Relaxed structures from a DFT study of these cases:
- a 2-atom Au cluster on bare TiN(111), ending in Ti
- a single Au adatom on bare TiN(111), ending in Ti
- a 3-atom Au cluster on bare TiN(111), ending in Ti
- a 4-atom Au cluster on bare TiN(111), ending in Ti
- a 5-atom Au cluster on bare TiN(111), ending in Ti
- a 6-atom Au cluster on bare TiN(111), ending in Ti

They can include metastable forms and reference structures, such as a clean host or a free molecule. Learned potentials proposed many of the starting structures, and made any amorphous part.

A slab (AuN36O12Ti48, net moment 5.7 μB), relaxed in PBEsol with the first 48 atoms held:
97
Lattice="10.3475 0 0 -5.1737 8.9612 0 0 0 26.7" pbc="T T F"
O 1.725 0 2
O 6.898 0 2
O -0.862 1.494 2
O 4.311 1.494 2
O 1.725 2.987 2
O 6.898 2.987 2
O -0.862 4.481 2
O 4.311 4.481 2
O -3.449 5.974 2
O 1.725 5.974 2
O -0.862 7.468 2
O 4.311 7.468 2
Ti 3.449 0 2.95
Ti 8.623 0 2.95
Ti 0.862 1.494 2.95
Ti 6.036 1.494 2.95
Ti -1.725 2.987 2.95
Ti 3.449 2.987 2.95
Ti 0.862 4.481 2.95
Ti 6.036 4.481 2.95
Ti -1.725 5.974 2.95
Ti 3.449 5.974 2.95
Ti -4.312 7.468 2.95
Ti 0.862 7.468 2.95
N 0 0 4.17
N 5.174 0 4.17
N 2.587 1.494 4.17
N 7.761 1.494 4.17
N 0 2.987 4.17
N 5.174 2.987 4.17
N -2.587 4.481 4.17
N 2.587 4.481 4.17
N 0 5.974 4.17
N 5.174 5.974 4.17
N -2.587 7.468 4.17
N 2.587 7.468 4.17
Ti 1.725 0 5.389
Ti 6.898 0 5.389
Ti -0.862 1.494 5.389
Ti 4.311 1.494 5.389
Ti 1.725 2.987 5.389
Ti 6.898 2.987 5.389
Ti -0.862 4.481 5.389
Ti 4.311 4.481 5.389
Ti -3.449 5.974 5.389
Ti 1.725 5.974 5.389
Ti -0.862 7.468 5.389
Ti 4.311 7.468 5.389
N 3.447 0 6.611
N 8.623 0.001 6.611
N 0.864 1.495 6.611
N 6.035 1.494 6.612
N -1.724 2.989 6.611
N 3.45 2.985 6.612
N 0.862 4.48 6.611
N 6.037 4.479 6.611
N -1.727 5.973 6.611
N 3.45 5.973 6.611
N -4.311 7.467 6.611
N 0.861 7.468 6.611
Ti 0 0.003 7.838
Ti 2.587 1.493 7.841
Ti 7.763 1.495 7.838
Ti 0 2.988 7.842
Ti 5.174 2.986 7.842
Ti -2.587 4.48 7.841
Ti 2.589 4.479 7.838
Ti -0.003 5.975 7.838
Ti 5.174 5.971 7.838
Ti -2.588 7.467 7.842
Ti 2.587 7.467 7.844
Ti -0.004 8.96 7.838
N 6.896 0.004 9.064
N -0.855 1.506 9.054
N 4.311 1.496 9.063
N 1.722 2.986 9.063
N 6.896 2.988 9.063
N -0.862 4.478 9.063
N 4.319 4.469 9.055
N -3.447 5.975 9.063
N 1.723 5.971 9.065
N -0.876 7.468 9.055
N 4.315 7.468 9.064
N -3.447 8.96 9.063
Ti 3.452 0.002 10.149
Ti 8.63 0.012 10.141
Ti 0.863 1.491 10.148
Ti 3.447 2.989 10.148
Ti 8.62 2.986 10.148
Ti 6.037 4.484 10.149
Ti -1.722 5.973 10.148
Ti 3.456 5.963 10.142
Ti 0.849 7.469 10.142
Ti 6.036 1.496 10.15
Ti 0.862 4.48 10.151
Ti -4.309 7.468 10.15
Au 2.586 7.469 12.133

A slab (AuN36O12Ti48, net moment 5.8 μB), relaxed in PBEsol with the first 48 atoms held:
97
Lattice="10.3475 0 0 -5.1737 8.9612 0 0 0 26.7" pbc="T T F"
O 1.725 0 2
O 6.898 0 2
O -0.862 1.494 2
O 4.311 1.494 2
O 1.725 2.987 2
O 6.898 2.987 2
O -0.862 4.481 2
O 4.311 4.481 2
O -3.449 5.974 2
O 1.725 5.974 2
O -0.862 7.468 2
O 4.311 7.468 2
Ti 3.449 0 2.95
Ti 8.623 0 2.95
Ti 0.862 1.494 2.95
Ti 6.036 1.494 2.95
Ti -1.725 2.987 2.95
Ti 3.449 2.987 2.95
Ti 0.862 4.481 2.95
Ti 6.036 4.481 2.95
Ti -1.725 5.974 2.95
Ti 3.449 5.974 2.95
Ti -4.312 7.468 2.95
Ti 0.862 7.468 2.95
N 0 0 4.17
N 5.174 0 4.17
N 2.587 1.494 4.17
N 7.761 1.494 4.17
N 0 2.987 4.17
N 5.174 2.987 4.17
N -2.587 4.481 4.17
N 2.587 4.481 4.17
N 0 5.974 4.17
N 5.174 5.974 4.17
N -2.587 7.468 4.17
N 2.587 7.468 4.17
Ti 1.725 0 5.389
Ti 6.898 0 5.389
Ti -0.862 1.494 5.389
Ti 4.311 1.494 5.389
Ti 1.725 2.987 5.389
Ti 6.898 2.987 5.389
Ti -0.862 4.481 5.389
Ti 4.311 4.481 5.389
Ti -3.449 5.974 5.389
Ti 1.725 5.974 5.389
Ti -0.862 7.468 5.389
Ti 4.311 7.468 5.389
N 3.444 0 6.612
N 8.624 0 6.613
N 0.862 1.494 6.612
N 6.035 1.494 6.613
N -1.722 2.992 6.612
N 3.449 2.987 6.613
N 0.862 4.481 6.612
N 6.036 4.481 6.612
N -1.725 5.974 6.612
N 3.452 5.969 6.613
N -4.312 7.467 6.612
N 0.862 7.467 6.613
Ti 0 -0.001 7.84
Ti 5.163 0 7.837
Ti 2.586 1.492 7.843
Ti 7.766 1.502 7.837
Ti -0.001 2.988 7.843
Ti 5.174 2.987 7.84
Ti -2.586 4.48 7.843
Ti 2.588 4.481 7.843
Ti 0 5.974 7.84
Ti 5.172 5.973 7.843
Ti -2.587 7.469 7.843
Ti 2.592 7.458 7.837
N 6.898 0 9.029
N 1.728 0 9.065
N -0.86 1.5 9.063
N 4.305 1.493 9.063
N 1.724 2.987 9.065
N 6.902 2.992 9.063
N -0.864 4.477 9.065
N 4.309 4.484 9.065
N -3.449 5.974 9.065
N 1.728 5.969 9.063
N -0.869 7.469 9.063
N 4.314 7.462 9.063
Ti 8.624 0 10.145
Ti 0.86 1.492 10.147
Ti 6.036 1.494 10.145
Ti 3.453 2.986 10.147
Ti 0.862 4.485 10.147
Ti 6.036 4.478 10.147
Ti -1.721 5.976 10.147
Ti -4.314 7.47 10.147
Ti 0.863 7.468 10.145
Ti 3.444 0 10.154
Ti -1.722 2.992 10.153
Ti 3.452 5.971 10.154
Au 6.9 0.001 12.142

A slab (AuN36O12Ti48, net moment 7.8 μB), relaxed in r2SCAN+rVV10 with the first 48 atoms held:
97
Lattice="10.3475 0 0 -5.1737 8.9612 0 0 0 26.7" pbc="T T F"
O 1.725 0 2
O 6.898 0 2
O -0.862 1.494 2
O 4.311 1.494 2
O 1.725 2.987 2
O 6.898 2.987 2
O -0.862 4.481 2
O 4.311 4.481 2
O -3.449 5.974 2
O 1.725 5.974 2
O -0.862 7.468 2
O 4.311 7.468 2
Ti 3.449 0 2.95
Ti 8.623 0 2.95
Ti 0.862 1.494 2.95
Ti 6.036 1.494 2.95
Ti -1.725 2.987 2.95
Ti 3.449 2.987 2.95
Ti 0.862 4.481 2.95
Ti 6.036 4.481 2.95
Ti -1.725 5.974 2.95
Ti 3.449 5.974 2.95
Ti -4.312 7.468 2.95
Ti 0.862 7.468 2.95
N 0 0 4.17
N 5.174 0 4.17
N 2.587 1.494 4.17
N 7.761 1.494 4.17
N 0 2.987 4.17
N 5.174 2.987 4.17
N -2.587 4.481 4.17
N 2.587 4.481 4.17
N 0 5.974 4.17
N 5.174 5.974 4.17
N -2.587 7.468 4.17
N 2.587 7.468 4.17
Ti 1.725 0 5.389
Ti 6.898 0 5.389
Ti -0.862 1.494 5.389
Ti 4.311 1.494 5.389
Ti 1.725 2.987 5.389
Ti 6.898 2.987 5.389
Ti -0.862 4.481 5.389
Ti 4.311 4.481 5.389
Ti -3.449 5.974 5.389
Ti 1.725 5.974 5.389
Ti -0.862 7.468 5.389
Ti 4.311 7.468 5.389
N 3.449 0 6.628
N 8.623 0 6.627
N 0.863 1.494 6.628
N 6.035 1.495 6.628
N -1.724 2.988 6.628
N 3.45 2.987 6.628
N 0.861 4.479 6.628
N 6.036 4.48 6.628
N -1.725 5.974 6.628
N 3.449 5.975 6.628
N -4.31 7.468 6.628
N 0.863 7.468 6.628
Ti 10.346 0 7.866
Ti 2.587 1.494 7.867
Ti 7.761 1.492 7.866
Ti -0.001 2.986 7.869
Ti 5.173 2.988 7.869
Ti -2.587 4.481 7.867
Ti 2.587 4.482 7.866
Ti 0 5.975 7.866
Ti 5.172 5.974 7.866
Ti -2.586 7.468 7.869
Ti 2.587 7.468 7.872
Ti 0.001 8.96 7.866
N -0.854 1.508 9.078
N 4.313 1.498 9.082
N 1.72 2.986 9.082
N 6.894 2.988 9.082
N -0.861 4.477 9.082
N 4.32 4.467 9.077
N -3.447 5.978 9.082
N 1.725 5.975 9.094
N -0.879 7.468 9.077
N 4.31 7.468 9.094
N -3.447 8.958 9.082
N 1.725 8.96 9.094
Ti 3.453 0.006 10.21
Ti 8.636 0.023 10.199
Ti 0.866 1.488 10.211
Ti 6.036 1.494 10.214
Ti 3.442 2.987 10.21
Ti 8.616 2.988 10.211
Ti 0.863 4.481 10.214
Ti 6.04 4.487 10.21
Ti -1.721 5.968 10.21
Ti 3.463 5.951 10.199
Ti -4.312 7.468 10.214
Ti 0.835 7.468 10.199
Au 2.586 7.467 12.187

A slab (AuN36O12Ti48, net moment 7 μB), relaxed in RPBE with the first 48 atoms held:
97
Lattice="10.3475 0 0 -5.1737 8.9612 0 0 0 26.7" pbc="T T F"
O 1.725 0 2
O 6.898 0 2
O -0.862 1.494 2
O 4.311 1.494 2
O 1.725 2.987 2
O 6.898 2.987 2
O -0.862 4.481 2
O 4.311 4.481 2
O -3.449 5.974 2
O 1.725 5.974 2
O -0.862 7.468 2
O 4.311 7.468 2
Ti 3.449 0 2.95
Ti 8.623 0 2.95
Ti 0.862 1.494 2.95
Ti 6.036 1.494 2.95
Ti -1.725 2.987 2.95
Ti 3.449 2.987 2.95
Ti 0.862 4.481 2.95
Ti 6.036 4.481 2.95
Ti -1.725 5.974 2.95
Ti 3.449 5.974 2.95
Ti -4.312 7.468 2.95
Ti 0.862 7.468 2.95
N 0 0 4.17
N 5.174 0 4.17
N 2.587 1.494 4.17
N 7.761 1.494 4.17
N 0 2.987 4.17
N 5.174 2.987 4.17
N -2.587 4.481 4.17
N 2.587 4.481 4.17
N 0 5.974 4.17
N 5.174 5.974 4.17
N -2.587 7.468 4.17
N 2.587 7.468 4.17
Ti 1.725 0 5.389
Ti 6.898 0 5.389
Ti -0.862 1.494 5.389
Ti 4.311 1.494 5.389
Ti 1.725 2.987 5.389
Ti 6.898 2.987 5.389
Ti -0.862 4.481 5.389
Ti 4.311 4.481 5.389
Ti -3.449 5.974 5.389
Ti 1.725 5.974 5.389
Ti -0.862 7.468 5.389
Ti 4.311 7.468 5.389
N 3.449 0.001 6.661
N 8.623 0 6.66
N 0.863 1.494 6.661
N 6.035 1.495 6.66
N -1.725 2.988 6.661
N 3.449 2.986 6.661
N 0.862 4.48 6.66
N 6.037 4.48 6.661
N -1.725 5.974 6.661
N 3.449 5.974 6.661
N -4.31 7.468 6.66
N 0.862 7.468 6.661
Ti 10.346 0 7.919
Ti 2.587 1.494 7.921
Ti 7.761 1.493 7.92
Ti -0.001 2.986 7.922
Ti 5.173 2.989 7.922
Ti -2.587 4.481 7.921
Ti 2.587 4.482 7.92
Ti 0.001 5.975 7.92
Ti 5.173 5.974 7.92
Ti -2.585 7.468 7.922
Ti 2.587 7.468 7.925
Ti 0.001 8.96 7.92
N 6.897 0.002 9.173
N -0.856 1.504 9.158
N 4.312 1.497 9.162
N 1.722 2.986 9.162
N 6.896 2.989 9.162
N -0.862 4.478 9.162
N 4.317 4.47 9.158
N -3.447 5.976 9.162
N 1.723 5.972 9.173
N -0.874 7.468 9.158
N 4.314 7.468 9.173
N -3.447 8.959 9.162
Ti 3.452 0.003 10.301
Ti 8.632 0.015 10.295
Ti 0.864 1.49 10.301
Ti 6.033 1.499 10.303
Ti 3.445 2.988 10.301
Ti 8.619 2.987 10.301
Ti 0.86 4.476 10.304
Ti 6.038 4.485 10.301
Ti -1.722 5.971 10.301
Ti 3.458 5.959 10.296
Ti -4.306 7.468 10.304
Ti 0.845 7.468 10.296
Au 2.588 7.469 12.385

A slab (Au2N36O12Ti48, net moment 3.3 μB), relaxed in PBEsol with the first 48 atoms held:
98
Lattice="10.3475 0 0 -5.1737 8.9612 0 0 0 26.7" pbc="T T F"
O 1.725 0 2
O 6.898 0 2
O -0.862 1.494 2
O 4.311 1.494 2
O 1.725 2.987 2
O 6.898 2.987 2
O -0.862 4.481 2
O 4.311 4.481 2
O -3.449 5.974 2
O 1.725 5.974 2
O -0.862 7.468 2
O 4.311 7.468 2
Ti 3.449 0 2.95
Ti 8.623 0 2.95
Ti 0.862 1.494 2.95
Ti 6.036 1.494 2.95
Ti -1.725 2.987 2.95
Ti 3.449 2.987 2.95
Ti 0.862 4.481 2.95
Ti 6.036 4.481 2.95
Ti -1.725 5.974 2.95
Ti 3.449 5.974 2.95
Ti -4.312 7.468 2.95
Ti 0.862 7.468 2.95
N 0 0 4.17
N 5.174 0 4.17
N 2.587 1.494 4.17
N 7.761 1.494 4.17
N 0 2.987 4.17
N 5.174 2.987 4.17
N -2.587 4.481 4.17
N 2.587 4.481 4.17
N 0 5.974 4.17
N 5.174 5.974 4.17
N -2.587 7.468 4.17
N 2.587 7.468 4.17
Ti 1.725 0 5.389
Ti 6.898 0 5.389
Ti -0.862 1.494 5.389
Ti 4.311 1.494 5.389
Ti 1.725 2.987 5.389
Ti 6.898 2.987 5.389
Ti -0.862 4.481 5.389
Ti 4.311 4.481 5.389
Ti -3.449 5.974 5.389
Ti 1.725 5.974 5.389
Ti -0.862 7.468 5.389
Ti 4.311 7.468 5.389
N 3.446 0.002 6.612
N 8.625 0.002 6.612
N 0.858 1.497 6.612
N 6.037 1.496 6.613
N -1.722 2.994 6.612
N 3.45 2.99 6.612
N 0.863 4.483 6.612
N 6.04 4.486 6.612
N -1.723 5.976 6.613
N 3.454 5.972 6.612
N -4.31 7.47 6.612
N 0.866 7.466 6.612
Ti 0.001 0.002 7.841
Ti 2.576 1.495 7.836
Ti 7.767 1.502 7.835
Ti 0 2.988 7.845
Ti 5.178 2.997 7.835
Ti -2.586 4.482 7.845
Ti 2.588 4.483 7.841
Ti 0.001 5.977 7.843
Ti 5.175 5.974 7.845
Ti -2.585 7.47 7.842
Ti 2.594 7.459 7.836
Ti -0.003 8.955 7.831
N 4.306 1.499 9.028
N 1.732 8.959 9.028
N 1.721 0.005 9.06
N -0.857 1.502 9.064
N 1.719 2.991 9.066
N 6.904 2.997 9.061
N -0.863 4.481 9.065
N 4.316 4.489 9.064
N -3.449 5.974 9.065
N 1.731 5.974 9.06
N -0.86 7.472 9.069
N 4.317 7.465 9.066
Ti 3.438 0.01 10.148
Ti 8.627 0.003 10.146
Ti 6.039 1.499 10.144
Ti 3.45 2.992 10.146
Ti 0.867 4.49 10.143
Ti -1.719 5.985 10.146
Ti -4.305 7.476 10.143
Ti 0.877 7.463 10.148
Ti 0.858 1.496 10.153
Ti -1.722 2.996 10.151
Ti 6.043 4.487 10.152
Ti 3.453 5.971 10.154
Au 6.886 0.019 12.155
Au 4.335 1.492 12.155

A slab (Au2N36O12Ti48, net moment 4.4 μB), relaxed in PBEsol with the first 48 atoms held:
98
Lattice="10.3475 0 0 -5.1737 8.9612 0 0 0 26.7" pbc="T T F"
O 1.725 0 2
O 6.898 0 2
O -0.862 1.494 2
O 4.311 1.494 2
O 1.725 2.987 2
O 6.898 2.987 2
O -0.862 4.481 2
O 4.311 4.481 2
O -3.449 5.974 2
O 1.725 5.974 2
O -0.862 7.468 2
O 4.311 7.468 2
Ti 3.449 0 2.95
Ti 8.623 0 2.95
Ti 0.862 1.494 2.95
Ti 6.036 1.494 2.95
Ti -1.725 2.987 2.95
Ti 3.449 2.987 2.95
Ti 0.862 4.481 2.95
Ti 6.036 4.481 2.95
Ti -1.725 5.974 2.95
Ti 3.449 5.974 2.95
Ti -4.312 7.468 2.95
Ti 0.862 7.468 2.95
N 0 0 4.17
N 5.174 0 4.17
N 2.587 1.494 4.17
N 7.761 1.494 4.17
N 0 2.987 4.17
N 5.174 2.987 4.17
N -2.587 4.481 4.17
N 2.587 4.481 4.17
N 0 5.974 4.17
N 5.174 5.974 4.17
N -2.587 7.468 4.17
N 2.587 7.468 4.17
Ti 1.725 0 5.389
Ti 6.898 0 5.389
Ti -0.862 1.494 5.389
Ti 4.311 1.494 5.389
Ti 1.725 2.987 5.389
Ti 6.898 2.987 5.389
Ti -0.862 4.481 5.389
Ti 4.311 4.481 5.389
Ti -3.449 5.974 5.389
Ti 1.725 5.974 5.389
Ti -0.862 7.468 5.389
Ti 4.311 7.468 5.389
N 8.621 -0.001 6.614
N 0.86 1.493 6.612
N 6.04 1.487 6.612
N 3.449 2.987 6.609
N 8.62 2.987 6.612
N 0.855 4.481 6.612
N 6.04 4.484 6.612
N -1.725 5.973 6.614
N 3.45 5.979 6.613
N -4.308 7.473 6.612
N 0.864 7.465 6.612
N -1.724 8.959 6.612
Ti 10.346 0.001 7.844
Ti 2.583 1.487 7.837
Ti 7.758 1.492 7.846
Ti -0.004 2.985 7.841
Ti 5.185 2.982 7.828
Ti 2.577 4.488 7.828
Ti 7.759 4.48 7.843
Ti 0 5.971 7.846
Ti 5.18 5.985 7.839
Ti -2.585 7.467 7.844
Ti 2.587 7.466 7.843
Ti 0 8.957 7.841
N 4.322 4.499 9.016
N 6.897 0.003 9.066
N 4.319 1.482 9.058
N 9.474 1.493 9.064
N 1.711 2.988 9.058
N 6.901 2.982 9.066
N -0.859 4.481 9.066
N -3.449 5.979 9.068
N 1.719 5.974 9.066
N -0.857 7.458 9.064
N 4.315 7.471 9.068
N -3.453 8.954 9.067
Ti -1.727 2.99 10.15
Ti 3.456 2.999 10.094
Ti 0.865 7.467 10.15
Ti 0.858 1.492 10.156
Ti 6.038 1.49 10.158
Ti 0.858 4.481 10.158
Ti 6.032 4.481 10.156
Ti -1.727 5.972 10.151
Ti 3.451 5.971 10.156
Ti -4.31 7.471 10.161
Ti -1.724 8.956 10.156
Ti 3.448 8.958 10.151
Au 2.67 1.637 12.137
Au 4.239 4.358 12.143

A slab (Au2N36O12Ti48, net moment 4.8 μB), relaxed in PBEsol with the first 48 atoms held:
98
Lattice="10.3475 0 0 -5.1737 8.9612 0 0 0 26.7" pbc="T T F"
O 1.725 0 2
O 6.898 0 2
O -0.862 1.494 2
O 4.311 1.494 2
O 1.725 2.987 2
O 6.898 2.987 2
O -0.862 4.481 2
O 4.311 4.481 2
O -3.449 5.974 2
O 1.725 5.974 2
O -0.862 7.468 2
O 4.311 7.468 2
Ti 3.449 0 2.95
Ti 8.623 0 2.95
Ti 0.862 1.494 2.95
Ti 6.036 1.494 2.95
Ti -1.725 2.987 2.95
Ti 3.449 2.987 2.95
Ti 0.862 4.481 2.95
Ti 6.036 4.481 2.95
Ti -1.725 5.974 2.95
Ti 3.449 5.974 2.95
Ti -4.312 7.468 2.95
Ti 0.862 7.468 2.95
N 0 0 4.17
N 5.174 0 4.17
N 2.587 1.494 4.17
N 7.761 1.494 4.17
N 0 2.987 4.17
N 5.174 2.987 4.17
N -2.587 4.481 4.17
N 2.587 4.481 4.17
N 0 5.974 4.17
N 5.174 5.974 4.17
N -2.587 7.468 4.17
N 2.587 7.468 4.17
Ti 1.725 0 5.389
Ti 6.898 0 5.389
Ti -0.862 1.494 5.389
Ti 4.311 1.494 5.389
Ti 1.725 2.987 5.389
Ti 6.898 2.987 5.389
Ti -0.862 4.481 5.389
Ti 4.311 4.481 5.389
Ti -3.449 5.974 5.389
Ti 1.725 5.974 5.389
Ti -0.862 7.468 5.389
Ti 4.311 7.468 5.389
N 3.448 0 6.612
N 8.625 0.003 6.612
N 0.864 1.493 6.612
N 6.036 1.495 6.612
N -1.725 2.989 6.611
N 3.451 2.984 6.612
N 0.862 4.481 6.611
N 6.035 4.478 6.612
N -1.728 5.974 6.612
N 3.449 5.974 6.611
N -4.313 7.468 6.611
N 0.862 7.468 6.612
Ti 0.001 0.002 7.838
Ti 2.588 1.492 7.842
Ti 7.764 1.495 7.84
Ti 0.001 2.986 7.838
Ti 5.174 2.985 7.842
Ti 2.589 4.476 7.836
Ti 7.758 4.481 7.838
Ti -0.004 5.976 7.842
Ti 5.174 5.972 7.838
Ti -2.591 7.465 7.84
Ti 2.587 7.471 7.842
Ti 0 8.96 7.838
N 1.725 0 9.064
N 6.906 0.014 9.06
N -0.857 1.506 9.057
N 4.31 1.496 9.063
N 1.73 2.976 9.054
N 6.898 2.986 9.064
N -0.865 4.477 9.064
N 4.318 4.47 9.054
N 1.728 5.969 9.069
N 6.885 5.976 9.057
N -0.878 7.468 9.06
N 4.316 7.468 9.064
Ti 8.631 0.012 10.146
Ti 0.861 1.496 10.146
Ti 0.862 4.465 10.145
Ti 6.035 4.483 10.146
Ti -1.739 5.973 10.146
Ti 3.463 5.968 10.146
Ti 0.855 7.481 10.139
Ti 3.45 0.005 10.152
Ti 6.032 1.496 10.151
Ti -1.725 2.99 10.156
Ti 3.448 2.989 10.15
Ti -4.313 7.47 10.156
Au 0.029 5.981 12.152
Au 2.564 7.445 12.152

A slab (Au2N36O12Ti48, net moment 5.9 μB), relaxed in PBEsol with the first 48 atoms held:
98
Lattice="10.3475 0 0 -5.1737 8.9612 0 0 0 26.7" pbc="T T F"
O 1.725 0 2
O 6.898 0 2
O -0.862 1.494 2
O 4.311 1.494 2
O 1.725 2.987 2
O 6.898 2.987 2
O -0.862 4.481 2
O 4.311 4.481 2
O -3.449 5.974 2
O 1.725 5.974 2
O -0.862 7.468 2
O 4.311 7.468 2
Ti 3.449 0 2.95
Ti 8.623 0 2.95
Ti 0.862 1.494 2.95
Ti 6.036 1.494 2.95
Ti -1.725 2.987 2.95
Ti 3.449 2.987 2.95
Ti 0.862 4.481 2.95
Ti 6.036 4.481 2.95
Ti -1.725 5.974 2.95
Ti 3.449 5.974 2.95
Ti -4.312 7.468 2.95
Ti 0.862 7.468 2.95
N 0 0 4.17
N 5.174 0 4.17
N 2.587 1.494 4.17
N 7.761 1.494 4.17
N 0 2.987 4.17
N 5.174 2.987 4.17
N -2.587 4.481 4.17
N 2.587 4.481 4.17
N 0 5.974 4.17
N 5.174 5.974 4.17
N -2.587 7.468 4.17
N 2.587 7.468 4.17
Ti 1.725 0 5.389
Ti 6.898 0 5.389
Ti -0.862 1.494 5.389
Ti 4.311 1.494 5.389
Ti 1.725 2.987 5.389
Ti 6.898 2.987 5.389
Ti -0.862 4.481 5.389
Ti 4.311 4.481 5.389
Ti -3.449 5.974 5.389
Ti 1.725 5.974 5.389
Ti -0.862 7.468 5.389
Ti 4.311 7.468 5.389
N 3.448 0 6.609
N 8.621 0 6.611
N 0.861 1.494 6.611
N 6.037 1.495 6.609
N -1.723 2.988 6.611
N 3.45 2.986 6.611
N 0.863 4.479 6.612
N 6.036 4.482 6.611
N -1.723 5.976 6.611
N 3.45 5.973 6.612
N 0.863 7.467 6.61
N 6.034 7.467 6.611
Ti 5.174 0 7.841
Ti 10.345 0 7.838
Ti 2.583 1.49 7.839
Ti 7.759 1.499 7.84
Ti 0 2.987 7.84
Ti 5.179 2.988 7.84
Ti -2.585 4.484 7.838
Ti 2.589 4.478 7.839
Ti 0.006 5.974 7.841
Ti 5.174 5.974 7.84
Ti -2.591 7.472 7.839
Ti 2.584 7.462 7.841
N 1.714 0 9.058
N 6.904 0 9.061
N -0.861 1.492 9.062
N 4.309 1.498 9.059
N 1.726 2.989 9.062
N 6.904 2.996 9.06
N -0.864 4.481 9.062
N 4.309 4.481 9.062
N -3.449 5.972 9.061
N 1.73 5.966 9.061
N -0.866 7.463 9.058
N 4.312 7.469 9.062
Ti 8.629 0.001 10.147
Ti 0.867 1.492 10.142
Ti 3.448 2.989 10.149
Ti 8.621 2.985 10.142
Ti 0.862 4.486 10.142
Ti 6.036 4.476 10.143
Ti -1.727 5.971 10.147
Ti 3.446 5.977 10.142
Ti -4.307 7.469 10.142
Ti 6.025 1.474 10.163
Ti 0.849 7.49 10.164
Ti -1.704 8.96 10.158
Au 5.155 0.023 12.176
Au 5.113 0.187 14.687

A slab (Au2N36O12Ti48, net moment 6.9 μB), relaxed in r2SCAN+rVV10 with the first 48 atoms held:
98
Lattice="10.3475 0 0 -5.1737 8.9612 0 0 0 26.7" pbc="T T F"
O 1.725 0 2
O 6.898 0 2
O -0.862 1.494 2
O 4.311 1.494 2
O 1.725 2.987 2
O 6.898 2.987 2
O -0.862 4.481 2
O 4.311 4.481 2
O -3.449 5.974 2
O 1.725 5.974 2
O -0.862 7.468 2
O 4.311 7.468 2
Ti 3.449 0 2.95
Ti 8.623 0 2.95
Ti 0.862 1.494 2.95
Ti 6.036 1.494 2.95
Ti -1.725 2.987 2.95
Ti 3.449 2.987 2.95
Ti 0.862 4.481 2.95
Ti 6.036 4.481 2.95
Ti -1.725 5.974 2.95
Ti 3.449 5.974 2.95
Ti -4.312 7.468 2.95
Ti 0.862 7.468 2.95
N 0 0 4.17
N 5.174 0 4.17
N 2.587 1.494 4.17
N 7.761 1.494 4.17
N 0 2.987 4.17
N 5.174 2.987 4.17
N -2.587 4.481 4.17
N 2.587 4.481 4.17
N 0 5.974 4.17
N 5.174 5.974 4.17
N -2.587 7.468 4.17
N 2.587 7.468 4.17
Ti 1.725 0 5.389
Ti 6.898 0 5.389
Ti -0.862 1.494 5.389
Ti 4.311 1.494 5.389
Ti 1.725 2.987 5.389
Ti 6.898 2.987 5.389
Ti -0.862 4.481 5.389
Ti 4.311 4.481 5.389
Ti -3.449 5.974 5.389
Ti 1.725 5.974 5.389
Ti -0.862 7.468 5.389
Ti 4.311 7.468 5.389
N 3.449 0.002 6.627
N 8.623 0.001 6.628
N 0.864 1.493 6.627
N 6.035 1.495 6.628
N -1.725 2.987 6.627
N 3.45 2.985 6.628
N 0.861 4.481 6.627
N 6.036 4.48 6.627
N -1.725 5.974 6.628
N 3.449 5.975 6.627
N -4.311 7.468 6.627
N 0.863 7.467 6.628
Ti 2.588 1.494 7.867
Ti 7.761 1.492 7.866
Ti -0.002 2.986 7.864
Ti 5.173 2.987 7.867
Ti -2.586 4.479 7.863
Ti 2.587 4.481 7.862
Ti 0 5.975 7.871
Ti 5.176 5.976 7.863
Ti -2.586 7.467 7.865
Ti 2.586 7.468 7.871
Ti -5.173 8.96 7.863
Ti 0.002 8.958 7.866
N 1.727 0.001 9.084
N 6.909 0.013 9.086
N -0.858 1.506 9.075
N 4.309 1.497 9.081
N 1.731 2.975 9.071
N 6.897 2.986 9.084
N -0.862 4.48 9.089
N 4.319 4.469 9.071
N 1.726 5.971 9.111
N 6.885 5.976 9.074
N -0.879 7.465 9.086
N 4.312 7.467 9.089
Ti 3.453 0.005 10.212
Ti 8.64 0.021 10.198
Ti 0.859 1.496 10.211
Ti 6.03 1.493 10.212
Ti -1.725 2.991 10.219
Ti 3.446 2.993 10.214
Ti 0.867 4.451 10.199
Ti 6.036 4.485 10.211
Ti -1.751 5.97 10.198
Ti 3.473 5.955 10.199
Ti 0.847 7.495 10.194
Ti 6.033 7.471 10.219
Au 0.026 5.972 12.203
Au 2.575 7.444 12.203
